Relaxed crystal structures

Th3GeSi4 (Amm2), relaxed in r2SCAN:
{"group": "Amm2", "cell": {"a": 4.365, "b": 11.913, "c": 6.823}, "sites": [["Th", "2b", 0.5, 0, 0.645], ["Th", "4e", 0.5, 0.1752, 0.1563], ["Ge", "2a", 0, 0, 0.2519], ["Si", "4d", 0, 0.1486, 0.8382], ["Si", "4d", 0, 0.334, -0.0137]]}

Lu3GeSi4 (Imma), relaxed in r2SCAN:
{"group": "Imma", "cell": {"a": 7.981, "b": 11.377, "c": 6.596}, "sites": [["Lu", "4c", 0.25, 0.25, 0.25], ["Lu", "8g", 0.25, 0.5721, 0.25], ["Ge", "4e", 0, 0.25, 0.6589], ["Si", "8h", 0, 0.0884, 0.4125], ["Si", "8h", 0, 0.1038, 0.0552]]}

Lu6PtGe2Si7 (Pm), relaxed in r2SCAN:
{"group": "Pm", "cell": {"a": 6.671, "b": 7.987, "c": 6.666, "beta": 119.89}, "sites": [["Lu", "2c", 0.642, 0.248, 0], ["Lu", "2c", -0.0089, 0.2482, 0.6459], ["Lu", "2c", 0.3519, 0.2475, 0.3551], ["Pt", "1a", 0.3268, 0, 0.6664], ["Si", "1a", 0.6613, 0, 0.3322], ["Si", "1a", 0.2829, 0, 0.0039], ["Si", "1a", -0.0086, 0, 0.2844], ["Si", "1a", 0.7085, 0, 0.7102], ["Si", "1b", 0.3303, 0.5, 0.6663], ["Si", "1b", 0.6613, 0.5, 0.3356], ["Ge", "1b", 0.2616, 0.5, 0], ["Ge", "1b", -0.0064, 0.5, 0.2661], ["Si", "1b", 0.7112, 0.5, 0.7161]]}

Lu6PtGe2Si8 (Pmm2), relaxed in r2SCAN:
{"group": "Pmm2", "cell": {"a": 3.949, "b": 11.871, "c": 6.76}, "sites": [["Lu", "1c", 0.5, 0, 0.65], ["Lu", "2h", 0.5, 0.1678, 0.1856], ["Lu", "1d", 0.5, 0.5, 0.1666], ["Lu", "2h", 0.5, 0.3249, 0.6765], ["Pt", "1b", 0, 0.5, 0.504], ["Ge", "2g", 0, 0.1241, 0.8791], ["Si", "1a", 0, 0, 0.3031], ["Si", "1b", 0, 0.5, 0.8449], ["Si", "2g", 0, 0.3298, 0.3388], ["Si", "2g", 0, 0.3227, 0.9956], ["Si", "2g", 0, 0.1604, 0.515]]}

Lu6PdGe2Si8 (Pmm2), relaxed in r2SCAN:
{"group": "Pmm2", "cell": {"a": 3.938, "b": 11.873, "c": 6.764}, "sites": [["Lu", "1c", 0.5, 0, 0.65], ["Lu", "2h", 0.5, 0.1677, 0.1858], ["Lu", "1d", 0.5, 0.5, 0.1661], ["Lu", "2h", 0.5, 0.3233, 0.6796], ["Pd", "1b", 0, 0.5, 0.5058], ["Ge", "2g", 0, 0.1249, 0.8785], ["Si", "1a", 0, 0, 0.3036], ["Si", "1b", 0, 0.5, 0.845], ["Si", "2g", 0, 0.3305, 0.3411], ["Si", "2g", 0, 0.3233, 0.9978], ["Si", "2g", 0, 0.1606, 0.5148]]}

Th7Ge2Si11 (Pm), relaxed in r2SCAN:
{"group": "Pm", "cell": {"a": 10.8, "b": 4.226, "c": 10.822, "beta": 120.24}, "sites": [["Th", "1b", 0.806, 0.5, 0.757], ["Th", "1b", 0.246, 0.5, 0.0545], ["Th", "1b", 0.9461, 0.5, 0.2043], ["Th", "1b", 0.3811, 0.5, 0.4853], ["Th", "1b", 0.5198, 0.5, 0.9088], ["Th", "1b", 0.0967, 0.5, 0.6243], ["Th", "1b", 0.6653, 0.5, 0.3395], ["Ge", "1a", 0.1623, 0, 0.2123], ["Ge", "1a", 0.7926, 0, 0.9623], ["Si", "1a", 0.0457, 0, 0.8315], ["Si", "1a", 0.6222, 0, 0.5321], ["Si", "1a", 0.4729, 0, 0.1036], ["Si", "1a", 0.902, 0, 0.3839], ["Si", "1a", 0.3326, 0, 0.6728], ["Si", "1a", 0.2818, 0, 0.8619], ["Si", "1a", 0.1432, 0, 0.4327], ["Si", "1a", 0.5722, 0, 0.7228], ["Si", "1a", 0.7091, 0, 0.1417], ["Si", "1a", 0.8644, 0, 0.5821], ["Si", "1a", 0.4239, 0, 0.2955]]}

Y4Th3RuGe2Si10 (Pm), relaxed in r2SCAN:
{"group": "Pm", "cell": {"a": 10.722, "b": 4.112, "c": 10.713, "beta": 120.17}, "sites": [["Y", "1b", 0.806, 0.5, 0.757], ["Y", "1b", 0.2496, 0.5, 0.0577], ["Y", "1b", 0.9474, 0.5, 0.2065], ["Th", "1b", 0.3793, 0.5, 0.4826], ["Th", "1b", 0.5252, 0.5, 0.9095], ["Th", "1b", 0.0982, 0.5, 0.6302], ["Y", "1b", 0.6672, 0.5, 0.3404], ["Ge", "1a", 0.1574, 0, 0.2074], ["Ge", "1a", 0.8016, 0, 0.9643], ["Si", "1a", 0.0478, 0, 0.8406], ["Si", "1a", 0.6224, 0, 0.528], ["Si", "1a", 0.4799, 0, 0.1079], ["Si", "1a", 0.9006, 0, 0.3871], ["Ru", "1a", 0.3357, 0, 0.6745], ["Si", "1a", 0.2836, 0, 0.8655], ["Si", "1a", 0.1418, 0, 0.4324], ["Si", "1a", 0.5773, 0, 0.7237], ["Si", "1a", 0.7156, 0, 0.1434], ["Si", "1a", 0.8655, 0, 0.5881], ["Si", "1a", 0.421, 0, 0.2918]]}

Y4Th3OsGe2Si10 (Pm), relaxed in r2SCAN:
{"group": "Pm", "cell": {"a": 10.732, "b": 4.117, "c": 10.712, "beta": 120.03}, "sites": [["Y", "1b", 0.806, 0.5, 0.757], ["Y", "1b", 0.2504, 0.5, 0.0574], ["Y", "1b", 0.9487, 0.5, 0.2079], ["Th", "1b", 0.3796, 0.5, 0.4835], ["Th", "1b", 0.5254, 0.5, 0.9095], ["Th", "1b", 0.0994, 0.5, 0.6312], ["Y", "1b", 0.6674, 0.5, 0.3406], ["Ge", "1a", 0.1587, 0, 0.2077], ["Ge", "1a", 0.8013, 0, 0.9653], ["Si", "1a", 0.0474, 0, 0.8397], ["Si", "1a", 0.6221, 0, 0.5272], ["Si", "1a", 0.4811, 0, 0.1076], ["Si", "1a", 0.9017, 0, 0.3885], ["Os", "1a", 0.3362, 0, 0.6747], ["Si", "1a", 0.2839, 0, 0.8665], ["Si", "1a", 0.1424, 0, 0.4322], ["Si", "1a", 0.5784, 0, 0.7237], ["Si", "1a", 0.7172, 0, 0.1457], ["Si", "1a", 0.865, 0, 0.5882], ["Si", "1a", 0.4218, 0, 0.2912]]}

Lu6ThPdGe2Si10 (Pm), relaxed in r2SCAN:
{"group": "Pm", "cell": {"a": 10.479, "b": 3.97, "c": 10.493, "beta": 119.7}, "sites": [["Lu", "1b", 0.806, 0.5, 0.757], ["Lu", "1b", 0.244, 0.5, 0.0504], ["Lu", "1b", 0.9475, 0.5, 0.2032], ["Lu", "1b", 0.3794, 0.5, 0.4754], ["Lu", "1b", 0.5268, 0.5, 0.9101], ["Lu", "1b", 0.0928, 0.5, 0.6282], ["Th", "1b", 0.6653, 0.5, 0.3368], ["Ge", "1a", 0.1386, 0, 0.1841], ["Ge", "1a", 0.8154, 0, 0.962], ["Si", "1a", 0.0448, 0, 0.852], ["Si", "1a", 0.6209, 0, 0.5295], ["Si", "1a", 0.4721, 0, 0.0976], ["Si", "1a", 0.9046, 0, 0.385], ["Pd", "1a", 0.3329, 0, 0.6695], ["Si", "1a", 0.2764, 0, 0.8574], ["Si", "1a", 0.1448, 0, 0.4266], ["Si", "1a", 0.5772, 0, 0.7258], ["Si", "1a", 0.7119, 0, 0.1271], ["Si", "1a", 0.8767, 0, 0.5966], ["Si", "1a", 0.4072, 0, 0.288]]}

Y3Pa3Ge2Si9 (Pmm2), relaxed in r2SCAN:
{"group": "Pmm2", "cell": {"a": 4.006, "b": 12.007, "c": 6.9}, "sites": [["Y", "1c", 0.5, 0, 0.65], ["Y", "2h", 0.5, 0.168, 0.1783], ["Pa", "1d", 0.5, 0.5, 0.1582], ["Pa", "2h", 0.5, 0.3351, 0.6614], ["Si", "1b", 0, 0.5, 0.4922], ["Ge", "2g", 0, 0.1391, 0.8609], ["Si", "1a", 0, 0, 0.3166], ["Si", "1b", 0, 0.5, 0.8286], ["Si", "2g", 0, 0.3321, 0.3264], ["Si", "2g", 0, 0.3298, 0.9862], ["Si", "2g", 0, 0.1668, 0.5097]]}

Y2Th3Pa2Ge2Si11 (Pm), relaxed in r2SCAN:
{"group": "Pm", "cell": {"a": 10.644, "b": 4.099, "c": 10.724, "beta": 119.99}, "sites": [["Y", "1b", 0.806, 0.5, 0.757], ["Y", "1b", 0.2465, 0.5, 0.054], ["Th", "1b", 0.9484, 0.5, 0.2025], ["Th", "1b", 0.3823, 0.5, 0.4828], ["Th", "1b", 0.5218, 0.5, 0.9084], ["Pa", "1b", 0.0953, 0.5, 0.6268], ["Pa", "1b", 0.6678, 0.5, 0.3417], ["Ge", "1a", 0.169, 0, 0.2119], ["Ge", "1a", 0.79, 0, 0.9577], ["Si", "1a", 0.0435, 0, 0.839], ["Si", "1a", 0.6286, 0, 0.53], ["Si", "1a", 0.4736, 0, 0.1031], ["Si", "1a", 0.9011, 0, 0.3898], ["Si", "1a", 0.3288, 0, 0.6733], ["Si", "1a", 0.2752, 0, 0.8596], ["Si", "1a", 0.1414, 0, 0.436], ["Si", "1a", 0.5728, 0, 0.7194], ["Si", "1a", 0.711, 0, 0.1485], ["Si", "1a", 0.8716, 0, 0.5889], ["Si", "1a", 0.4297, 0, 0.2945]]}

Y3ThPa3Ge2Si11 (Pm), relaxed in r2SCAN:
{"group": "Pm", "cell": {"a": 10.601, "b": 4.045, "c": 10.605, "beta": 120.04}, "sites": [["Y", "1b", 0.806, 0.5, 0.757], ["Y", "1b", 0.2401, 0.5, 0.0502], ["Y", "1b", 0.9449, 0.5, 0.1985], ["Pa", "1b", 0.3792, 0.5, 0.484], ["Pa", "1b", 0.5154, 0.5, 0.9033], ["Pa", "1b", 0.0958, 0.5, 0.6218], ["Th", "1b", 0.6627, 0.5, 0.3359], ["Ge", "1a", 0.1545, 0, 0.2036], ["Ge", "1a", 0.7942, 0, 0.9587], ["Si", "1a", 0.0438, 0, 0.8319], ["Si", "1a", 0.6189, 0, 0.5313], ["Si", "1a", 0.4682, 0, 0.097], ["Si", "1a", 0.9031, 0, 0.3809], ["Si", "1a", 0.3296, 0, 0.6689], ["Si", "1a", 0.2765, 0, 0.8551], ["Si", "1a", 0.1449, 0, 0.4291], ["Si", "1a", 0.5695, 0, 0.7237], ["Si", "1a", 0.705, 0, 0.131], ["Si", "1a", 0.8674, 0, 0.5826], ["Si", "1a", 0.4158, 0, 0.2938]]}

LuIrAl4GeSi (R3m), relaxed in r2SCAN:
{"group": "R3m", "cell": {"a": 4.076, "c": 31.116}, "sites": [["Lu", "3a", 0, 0, 0], ["Ge", "3a", 0, 0, 0.7204], ["Al", "3a", 0, 0, 0.4198], ["Al", "3a", 0, 0, 0.8074], ["Ir", "3a", 0, 0, 0.5007], ["Al", "3a", 0, 0, 0.1948], ["Al", "3a", 0, 0, 0.582], ["Si", "3a", 0, 0, 0.2798]]}

ScIrAl4GeSi (R3m), relaxed in r2SCAN:
{"group": "R3m", "cell": {"a": 4.055, "c": 30.62}, "sites": [["Sc", "3a", 0, 0, 0], ["Ge", "3a", 0, 0, 0.7179], ["Al", "3a", 0, 0, 0.4184], ["Al", "3a", 0, 0, 0.8066], ["Ir", "3a", 0, 0, 0.5007], ["Al", "3a", 0, 0, 0.1958], ["Al", "3a", 0, 0, 0.5834], ["Si", "3a", 0, 0, 0.2821]]}

Y3Pa3Ge2Si9 (Imm2), relaxed in r2SCAN:
{"group": "Imm2", "cell": {"a": 12.019, "b": 3.962, "c": 13.964}, "sites": [["Pa", "2a", 0, 0, 0], ["Y", "4c", 0.3286, 0, 0.0063], ["Y", "2b", 0, 0.5, 0.2435], ["Pa", "4c", 0.1628, 0, 0.7508], ["Ge", "4c", 0.142, 0, 0.3481], ["Si", "4c", 0.3326, 0, 0.4129], ["Si", "2a", 0, 0, 0.5709], ["Si", "4c", 0.3368, 0, 0.5833], ["Si", "2b", 0, 0.5, 0.6638], ["Si", "4c", 0.1713, 0, 0.174], ["Si", "2b", 0, 0.5, 0.8307]]}

Y3Pa3Ge2Si9 (Pmma), relaxed in r2SCAN:
{"group": "Pmma", "cell": {"a": 7.986, "b": 12.072, "c": 6.894}, "sites": [["Y", "2c", 0, 0, 0.5], ["Y", "4g", 0, 0.1664, 0], ["Pa", "2b", 0, 0.5, 0], ["Pa", "4h", 0, 0.3348, 0.5], ["Ge", "4k", 0.25, 0.1443, 0.6894], ["Si", "2f", 0.25, 0.5, 0.3308], ["Si", "2f", 0.25, 0.5, 0.6668], ["Si", "2e", 0.25, 0, 0.1517], ["Si", "4k", 0.25, 0.3327, 0.1661], ["Si", "4k", 0.25, 0.3314, 0.8263], ["Si", "4k", 0.25, 0.167, 0.3398]]}
